Relaxed structures: amorphous Ni50Au22La18P10

A learned potential made each cell by melting and quenching, and DFT then relaxed it at 0 K.

A cell of the glass, with its volume free (22 Au, 18 La, 50 Ni and 10 P atoms), relaxed in r2SCAN:
100
Lattice="11.9238 0 0 0 11.9238 0 0 0 11.9238" pbc="T T T"
Ni 0.059 9.278 0.106
La 5.071 9.757 0.135
Ni 1.418 1.248 0.227
Au 3.414 3.057 0.151
Au 6.341 4.346 0.182
Ni 5.758 1.859 0.356
P 11.86 11.627 0.573
Ni 5.81 6.817 0.666
P 10.802 7.23 0.713
P 2.208 8.886 0.663
Ni 2.422 5.181 0.811
Ni 1.016 7.021 0.842
Au 10.128 4.114 1.064
Ni 7.275 8.571 1.272
Ni 1.903 10.917 1.312
La 8.998 1.253 1.362
Ni 3.486 7.294 1.371
Ni 10.164 10.522 1.456
Ni 9.537 8.341 2.201
La 0.839 2.369 2.54
La 7.952 5.867 2.484
Ni 8.068 10.46 2.464
Au 6.687 2.776 2.586
Ni 10.801 6.284 2.647
Ni 3.478 9.402 2.611
La 4.377 4.786 2.696
Ni 11.825 11.572 2.774
La 4.868 0.305 2.926
Ni 5.396 7.594 2.872
Ni 5.868 9.818 2.932
Au 1.26 5.473 3.049
La 0.563 8.804 3.261
Ni 9.689 0.12 3.628
Ni 7.628 8.402 3.82
Au 10.393 4.094 3.875
Au 2.111 11.304 4.086
Ni 9.646 9.779 4.19
Au 3.169 7.124 4.316
P 9.891 7.617 4.287
Ni 7.485 1.169 4.522
Ni 11.918 1.161 4.642
Ni 7.163 10.756 4.647
Au 2.339 3.603 4.942
Au 7.648 3.737 4.98
Ni 9.752 2.032 5.124
Au 5.019 2.612 5.083
Au 6.26 6.443 5.065
Ni 11.529 10.898 5.179
Ni 8.916 6.045 5.354
La 4.553 9.409 5.681
Ni 11.879 3.156 5.83
Ni 5.537 0.23 5.895
La 0.201 6.147 6.019
Ni 10.978 8.692 6.012
Au 9.198 11.626 6.045
Ni 9.774 4.003 6.515
La 2.793 1.034 6.62
Au 1.426 9.924 6.607
La 4.059 5.179 6.806
La 8.173 8.545 6.765
Ni 7.432 5.187 7.12
Ni 6.965 10.867 7.18
La 7.084 1.891 7.551
P 9.408 5.813 7.6
Au 1.441 3.88 7.848
Ni 10.818 10.19 7.935
La 10.969 1.608 7.95
Au 5.946 6.984 8.233
P 5.012 11.47 8.182
Au 3.203 7.998 8.258
Ni 10.333 7.571 8.362
P 8.892 11.291 8.381
Ni 0.653 8.374 8.472
Ni 11.193 5.167 8.633
Ni 5.366 9.396 8.636
Ni 8.941 3.864 8.842
Ni 1.426 6.201 8.943
Au 3.901 2.942 9.072
Au 6.267 4.305 9.215
Ni 8.969 9.498 9.524
Ni 6.964 11.016 9.55
Au 1.572 1.644 9.633
La 1.947 10.614 9.783
Ni 5.255 0.918 9.898
P 11.06 9.09 9.872
Ni 8.926 0.62 10.154
Ni 11.569 7.072 10.527
Au 6.993 8.319 10.516
Ni 7.514 2.547 10.615
P 9.679 2.781 10.575
La 8.694 5.929 10.578
La 4.091 6.068 10.602
Ni 1.93 7.999 10.612
Ni 10.579 10.936 10.866
La 0.509 4.323 11.022
Ni 11.221 1.388 11.104
P 6.947 0.453 11.221
Ni 9.493 8.652 11.697
Au 3.701 0.37 11.909
Ni 8.098 10.637 11.859

A cell of the glass, with its volume free (22 Au, 18 La, 50 Ni and 10 P atoms), relaxed in r2SCAN:
100
Lattice="11.9027 0 0 0 11.9027 0 0 0 11.9027" pbc="T T T"
Au 5.716 6.101 0.115
Au 0.789 6.731 0.095
Ni 9.791 7.292 0.12
P 10.507 9.41 0.348
Ni 8.113 5.354 0.519
Ni 0.811 9.362 0.594
Ni 9.367 11.338 0.794
La 4.117 1.52 0.937
La 7.553 8.953 0.96
La 3.57 8.393 1.171
Au 6.881 0.058 1.307
La 11.157 4.388 1.259
Ni 5.936 3.941 1.588
Au 3.365 5.252 1.627
Ni 11.206 7.962 2.019
P 8.104 3.876 2.075
Ni 1.948 11.036 2.094
Au 1.802 2.897 2.35
Ni 11.236 10.529 2.252
Ni 8.567 1.819 2.459
Au 9.02 6.653 2.533
P 10.239 0.507 2.567
Ni 1.569 7.042 2.622
Au 4.533 10.864 2.625
P 0.965 9.19 2.866
Ni 0.341 0.985 3.071
La 6.058 6.195 3.275
Ni 2.933 0.801 3.629
Au 4.434 3.207 3.607
Ni 8.69 11.393 3.738
Au 6.667 9.495 3.796
Ni 11.571 3.25 3.868
Ni 6.981 3.477 3.909
Ni 9.301 4.207 3.878
Au 11.358 5.898 3.885
Ni 2.834 9.324 3.966
Ni 3.505 7.08 4.079
La 6.256 0.87 4.337
La 9.665 8.866 4.459
Ni 0.727 8.057 4.747
La 2.2 4.994 4.79
Ni 1.484 2.227 5.033
Ni 9.12 6.316 5.156
Ni 3.998 11 5.224
La 1.065 11.246 5.227
Ni 4.813 8.637 5.314
La 9.938 1.787 5.447
P 7.69 4.741 5.517
P 3.338 1.281 5.767
Ni 5.535 4.456 5.88
P 8.252 11.077 5.95
P 4.758 6.551 5.969
Ni 6.944 6.91 5.976
Ni 11.886 3.97 6.121
Ni 9.554 4.43 6.541
Ni 7.034 9.319 6.567
Ni 5.187 1.888 6.701
Ni 7.361 2.933 6.653
Ni 3.235 3.316 6.716
Au 11.419 6.457 6.655
Au 11.372 9.232 6.879
Ni 6.337 11.716 6.925
Ni 9.013 7.777 7.044
P 4.93 10.033 7.007
La 2.387 8.115 7.053
Ni 3.865 0.005 7.491
Ni 3.865 5.44 7.538
Ni 8.52 0.62 7.557
Ni 5.295 7.917 7.695
Ni 1.516 4.951 7.84
Ni 8.993 10.112 7.8
Au 10.998 11.754 7.921
La 1.059 2.204 8.182
Ni 5.33 3.646 8.19
Ni 11.07 4.576 8.35
La 7.142 5.603 8.526
Au 9.125 2.887 8.557
Au 1.632 11.056 8.573
Ni 6.736 1.752 8.657
Ni 7.616 8.519 8.83
Ni 3.902 9.859 8.96
Ni 3.22 3.516 9.198
La 10.929 7.796 9.515
Ni 3.42 0.895 9.67
La 6.26 11.152 9.789
P 5.027 2.31 9.922
Au 9.272 0.18 10.097
Ni 0.502 4.922 10.172
La 3.173 6.004 10.18
Au 1.899 8.744 10.198
Au 5.445 8.215 10.283
Au 9.641 5.195 10.424
Au 10.977 2.708 10.546
Ni 8.976 9.585 10.598
Ni 7.792 7.183 10.784
La 7.715 2.568 11.387
Au 1.865 3.089 11.419
Ni 4.622 3.81 11.425
Au 2.988 10.966 11.421
La 0.208 0.199 11.778

A cell of the glass, with its volume free (22 Au, 18 La, 50 Ni and 10 P atoms), relaxed in r2SCAN:
100
Lattice="11.9293 0 0 0 11.9293 0 0 0 11.9293" pbc="T T T"
Ni 11.409 4.016 0.075
La 2.859 8.053 0.159
Ni 9.022 4.517 0.317
La 10.668 7.48 0.315
Ni 7.082 10.869 0.316
Ni 0.361 0.197 0.392
P 0.68 2.28 0.505
Au 4.236 2.811 0.576
Ni 7.533 8.254 0.627
La 9.572 1.216 0.812
Ni 6.588 1.653 1.074
La 1.935 4.793 1.526
Ni 7.096 5.597 1.479
P 7.661 3.457 1.616
Ni 4.685 5.298 1.566
Au 11.161 10.279 1.826
Ni 5.508 7.542 1.869
Ni 2.157 1.718 1.964
P 6.36 9.644 2.06
Au 2.046 11.019 2.147
Ni 4.122 9.598 2.246
Ni 8.64 9.788 2.174
Ni 11.869 3.067 2.433
Ni 7.267 11.695 2.532
Ni 11.925 0.685 2.74
Ni 5.998 3.489 2.913
Ni 3.686 3.286 2.994
Au 3.239 7.202 3.096
Ni 7.595 7.705 3.082
La 4.814 0.448 3.164
Ni 8.023 1.926 3.204
Ni 9.478 11.856 3.285
La 9.581 4.823 3.385
Au 10.234 8.138 3.384
Au 0.343 6.285 3.642
Ni 10.41 2.034 4.002
Ni 5.576 8.803 4.011
La 1.163 9.105 4.31
La 5.624 5.876 4.509
Au 2.507 4.794 4.71
La 1.556 1.75 4.824
Ni 11.888 3.869 4.818
P 8.505 7.093 4.926
Au 11.26 11.541 4.974
La 7.836 10.196 5.088
Au 7.376 3.47 5.21
Au 3.855 10.033 5.331
Au 4.431 2.885 5.398
Ni 8.859 1.017 5.471
Au 6.364 0.987 5.825
Ni 9.893 3.095 6.056
Ni 10.448 6.875 6.076
Ni 0.709 5.895 6.226
Au 2.99 7.188 6.209
Au 10.83 9.357 6.504
Au 5.795 8.15 6.638
Ni 8.441 8.188 6.789
Au 1.489 11.028 6.833
P 11.518 4.144 6.98
La 8.32 5.457 7.443
Ni 8.038 2.395 7.463
Ni 5.792 3.241 7.556
La 4.385 0.013 7.688
Ni 7.885 0.033 7.685
La 10.704 0.655 7.802
Ni 3.645 9.038 7.793
La 2.619 4.451 7.876
Au 5.352 5.756 8.2
Ni 9.063 10.061 8.17
Ni 11.27 5.826 8.298
Ni 9.865 3.552 8.43
La 0.913 8.173 8.492
Ni 9.994 7.792 8.671
Au 1.618 1.271 8.863
Ni 6.468 1.399 9.04
Ni 0.272 3.566 9.012
Ni 2.275 10.56 9.266
Au 4.162 2.505 9.602
La 7.119 8.61 9.572
Ni 8.821 1.722 9.748
Ni 4.438 7.57 9.742
P 4.224 9.711 9.798
P 10.147 9.539 9.945
Ni 5.786 11.181 10.144
Ni 8.333 11.327 10.05
Ni 9.67 5.664 10.153
P 9.931 3.432 10.54
Au 0.837 5.727 10.523
Ni 10.695 11.594 10.458
Ni 11.552 1.882 10.574
La 6.664 3.856 10.586
Au 3.753 5.245 10.838
Ni 1.954 3.177 10.854
P 7 0.832 11.062
Au 0.601 9.896 11.158
La 3.214 0.117 11.482
P 8.023 6.39 11.521
Ni 5.803 6.68 11.563
Ni 5.238 9.28 11.816
Ni 9.257 9.929 11.83

A cell of the glass, with its volume free (22 Au, 18 La, 50 Ni and 10 P atoms), relaxed in r2SCAN:
100
Lattice="11.9201 0 0 0 11.9201 0 0 0 11.9201" pbc="T T T"
La 4.077 9.975 0.015
Au 6.857 11.874 0.031
Au 8.813 2.584 0.101
Au 6.12 7.098 0.115
Au 6.475 4.129 0.288
P 0.028 4.683 0.423
La 4.063 2.243 0.746
Ni 1.57 6.206 0.721
Ni 9.367 11.733 0.902
Au 3.935 5.478 1.168
La 11.464 1.568 1.264
P 1.154 9.966 1.291
Ni 1.554 3.69 1.426
Ni 10.192 4.512 1.709
Ni 0.505 8.029 1.848
Ni 2.528 11.484 1.87
Au 6.362 8.963 2.082
Ni 5.405 11.354 2.126
Au 10.098 7.235 2.166
Ni 11.011 10.124 2.211
Ni 7.767 11.019 2.47
Ni 5.294 3.99 2.724
La 7.368 1.843 2.78
Ni 2.257 1.845 2.877
La 7.329 5.724 2.895
Ni 3.002 4.116 3.143
P 9.766 11.703 3.1
P 3.918 0.367 3.293
Ni 0.294 2.97 3.618
P 10.064 3.59 3.648
Ni 4.383 6.127 3.574
La 3.376 9.041 3.618
La 1.105 5.815 3.684
Ni 4.248 2.287 4.172
Ni 10.064 5.682 4.208
Ni 5.755 7.913 4.245
Ni 10.316 1.531 4.332
Au 0.049 8.774 4.297
Ni 6.393 10.421 4.306
La 8.816 8.888 4.358
La 1.162 11.807 4.615
Ni 8.265 0.109 4.832
Ni 6.233 3.45 4.754
Ni 10.453 10.965 5.009
Ni 2.104 3.246 5.138
Ni 4.142 4.467 5.2
Ni 4.642 11.691 5.231
Ni 8.647 3.572 5.359
Ni 5.928 5.933 5.573
Ni 11.037 3.924 5.683
Ni 3.843 7.094 5.745
P 7.22 1.962 5.928
Ni 0.317 1.855 5.958
Au 8.35 6.257 6.081
Ni 1.814 8.966 6.128
P 3.227 10.685 6.47
Ni 6.744 0.016 6.584
La 6.17 8.848 6.7
Ni 2.563 5.134 6.818
Ni 8.758 10.545 6.862
La 3.926 2.017 6.988
P 0.915 3.756 6.977
Ni 6.697 3.879 7.007
La 11.308 6.588 6.966
Au 11.265 9.729 6.992
La 9.921 1.079 7.325
P 4.866 5.003 7.279
P 2.302 7.226 7.268
Ni 3.623 8.973 7.777
Ni 4.907 11.103 7.791
Au 9.043 4.151 7.954
Au 8.946 8.308 8.226
Ni 0.68 2.033 8.381
Ni 4.097 6.621 8.464
Ni 11.393 4.083 8.627
La 1.451 10.983 8.814
Au 7.333 10.986 9.033
Ni 10.044 10.601 9.137
La 7.068 6.016 9.237
Ni 1.92 8.058 9.23
La 7.025 2.125 9.497
Ni 10.033 6.173 9.47
Au 5.525 8.752 9.6
Ni 10.069 2.426 9.732
Au 11.392 8.339 9.696
Au 2.807 2.332 9.791
La 1.536 5.278 9.771
Ni 11.49 0.661 10.001
Au 4.681 0.262 10.055
Au 4.608 4.382 10.104
Ni 9.159 0.351 10.56
Ni 0.431 2.894 10.786
Ni 10.417 4.394 10.916
Au 3.528 7.166 11.01
Au 1.804 0.475 11.507
La 8.607 9.107 11.505
Au 11.329 10.551 11.494
Ni 1.299 8.449 11.581
Ni 11.28 6.68 11.728
Au 8.698 6.01 11.894

A cell of the glass, with its volume free (22 Au, 18 La, 50 Ni and 10 P atoms), relaxed in r2SCAN:
100
Lattice="11.9121 0 0 0 11.9121 0 0 0 11.9121" pbc="T T T"
Au 5.23 5.149 0.07
Ni 9.272 2.287 0.182
La 10.733 7.242 0.533
Au 3.057 2.309 0.872
La 0.112 3.468 0.933
Ni 1.531 6.181 0.902
La 4.287 7.887 1.006
Ni 1.406 8.727 1.058
Ni 4.852 0.484 1.423
Au 7.768 8.625 1.478
La 2.16 11.374 1.769
Ni 5.634 10.191 1.851
Au 11.195 10.195 1.882
La 8.242 11.796 1.874
Ni 7.451 3.242 1.993
Ni 9.547 4.775 2.125
Au 6.989 5.878 2.164
Ni 10.99 1.004 2.341
P 9.483 2.615 2.348
P 5.792 2 2.653
P 1.518 7.29 2.716
La 3.244 4.695 2.866
Ni 11.891 5.67 2.976
Au 9.396 7.046 3.245
Au 1.242 2.042 3.423
Ni 3.579 7.649 3.637
Ni 1.861 9.266 3.552
Ni 9.351 9.558 3.596
Ni 5.772 11.859 3.649
Ni 10.959 3.563 3.707
Ni 11.605 8.257 3.653
Ni 4.24 9.973 3.752
Ni 5.692 3.696 4
Ni 9.544 1.596 4.229
Ni 7.208 1.816 4.343
La 6.905 8.68 4.549
Au 5.394 6.151 4.564
La 8.434 4.532 4.79
Ni 1.566 6.604 4.82
La 11.325 11.1 4.835
Ni 0.952 4.139 5.003
La 3.738 1.847 5.148
Au 8.27 11.433 5.128
Au 2.474 10.96 5.354
Au 11.109 6.095 5.489
Ni 10.06 8.362 5.493
P 5.041 11.001 5.523
Au 11.482 2.061 5.81
Ni 0.606 8.706 5.932
Ni 4.375 4.415 6.171
Ni 6.258 0.771 6.331
Ni 6.484 3.131 6.272
P 2.355 5.1 6.297
Ni 8.667 1.952 6.414
La 3.413 8.095 6.408
Ni 6.356 5.481 6.91
Ni 1.323 0.664 7.106
Au 8.799 6.656 7.135
Ni 6.369 10.339 7.055
Au 8.84 9.487 7.349
Ni 2.245 3.167 7.444
P 1.013 10.419 7.358
Ni 8.265 4.114 7.612
Au 6.136 7.896 7.677
Ni 8.018 0.009 7.765
La 11.099 4.113 7.805
Au 4.809 2.587 8.119
Ni 7.279 2.087 8.37
La 11.338 7.922 8.528
La 4.257 11.538 8.523
La 10.534 0.148 8.579
P 1.268 1.804 8.913
Ni 1.917 9.208 8.862
La 3.579 5.301 9.121
Ni 7.352 10.243 9.275
Au 6.573 4.591 9.438
Ni 9.023 5.591 9.432
Ni 1.637 11.559 9.398
P 3.611 8.12 9.641
Ni 8.882 3.111 9.803
Ni 3.114 2.394 10.017
Ni 1.056 3.673 9.983
Ni 5.273 9.379 10.025
Ni 11.043 2.253 10.227
La 7.421 7.477 10.323
Au 8.102 0.529 10.428
Ni 10.794 4.714 10.595
P 0.859 5.677 10.748
Ni 1.778 7.609 10.775
Au 0.299 9.828 10.903
Au 9.424 9.824 10.988
Ni 1.258 1.369 11.083
Ni 2.938 9.803 11.059
Ni 3.39 0.295 11.183
La 5.918 2.285 11.35
Ni 2.753 4.528 11.57
Ni 6.911 10.247 11.598
Au 10.999 0.272 11.847
Au 8.363 4.78 11.792
P 4.819 10.736 11.78

A cell of the glass, with its volume free (22 Au, 18 La, 50 Ni and 10 P atoms), relaxed in r2SCAN:
100
Lattice="11.8812 0 0 0 11.8812 0 0 0 11.8812" pbc="T T T"
Au 6.094 6.23 0
Ni 2.516 7.509 0.077
Ni 7.418 3.749 0.17
Au 9.57 0.098 0.256
Ni 0.154 7.868 0.421
P 9.609 3.721 0.611
Ni 1.266 5.545 0.724
Au 4.934 3.229 0.939
Ni 2.293 3.342 0.959
Ni 8.614 5.892 0.983
Ni 9.738 8.998 1.218
Ni 3.414 9.599 1.154
Au 6.977 11.392 1.198
Ni 11.71 3.631 1.394
La 4.001 0.312 1.929
La 0.069 10.755 2.045
Ni 6.62 4.798 2.15
La 7.031 8.549 2.141
Ni 10.431 1.755 2.191
La 3.909 6.181 2.316
Au 1.24 1.687 2.612
La 11.013 6.519 2.646
Ni 9.475 4.129 2.731
Au 1.67 8.319 2.708
La 7.606 2.018 2.773
Ni 9.179 11.14 2.765
Au 1.506 4.559 3.112
Ni 3.535 2.95 3.166
P 8.117 5.914 3.202
P 9.816 9.088 3.514
Au 4.251 9.215 3.547
P 5.401 3.885 3.711
P 10.276 0.715 4.095
Au 6.189 11.274 4.083
Ni 6.275 5.799 4.401
Ni 3.046 0.979 4.492
Ni 5.304 1.868 4.541
Ni 11.197 4.265 4.607
Ni 8.568 7.504 4.617
Ni 9.514 2.607 4.701
Ni 1.237 6.612 4.66
Ni 11.601 8.45 4.703
Ni 8.198 9.922 4.725
Ni 0.536 0.592 4.809
Ni 8.85 4.912 4.943
Ni 10.599 10.669 4.936
Ni 1.582 2.842 4.994
Au 3.905 6.919 5.262
La 1.915 10.19 5.43
Au 7.187 3.14 5.895
P 1.041 4.805 5.854
La 6.113 8.685 6.217
La 3.89 3.882 6.279
Au 4.58 11.843 6.299
La 8.192 0.16 6.46
Ni 2.187 1.19 6.65
La 10.471 6.235 6.704
Au 7.377 5.975 6.779
La 11.341 2.203 6.881
Ni 1.882 6.738 6.923
Au 9.428 9.119 6.93
Ni 11.138 11.179 7.207
Au 0.342 8.77 7.5
Ni 5.914 1.686 7.777
Ni 1.199 4.501 7.996
P 3.596 6.528 8.121
Ni 6.027 4.125 8.166
Au 8.366 2.773 8.325
Ni 5.683 6.587 8.545
Ni 7.612 8.149 8.488
Ni 3.797 0.698 8.643
Au 5.911 10.846 8.616
Au 1.199 0.008 8.659
Ni 2.21 2.495 8.743
P 4.473 2.765 9.026
Au 9.881 0.57 9.207
Ni 3.38 4.656 9.195
La 3.223 9.459 9.177
Au 10.919 3.987 9.326
Ni 9.749 7.819 9.338
La 8.224 5.402 9.849
La 0.887 6.648 9.792
Ni 5.969 8.486 10.068
Ni 4.085 6.827 10.24
La 11.01 9.912 10.173
Au 7.898 10.274 10.427
Ni 5.41 4.158 10.502
La 6.621 1.353 10.601
Ni 1.346 4.08 10.605
Ni 9.232 2.474 10.808
Ni 3.413 2.487 10.893
Au 2.879 11.779 11.059
La 0.332 1.73 11.234
Ni 8.053 7.945 11.367
P 10.074 7.305 11.524
Ni 5.224 10.399 11.474
Ni 3.358 5.06 11.604
Ni 1.529 9.694 11.654
Ni 10.917 5.316 11.756
P 4.638 8.313 11.805
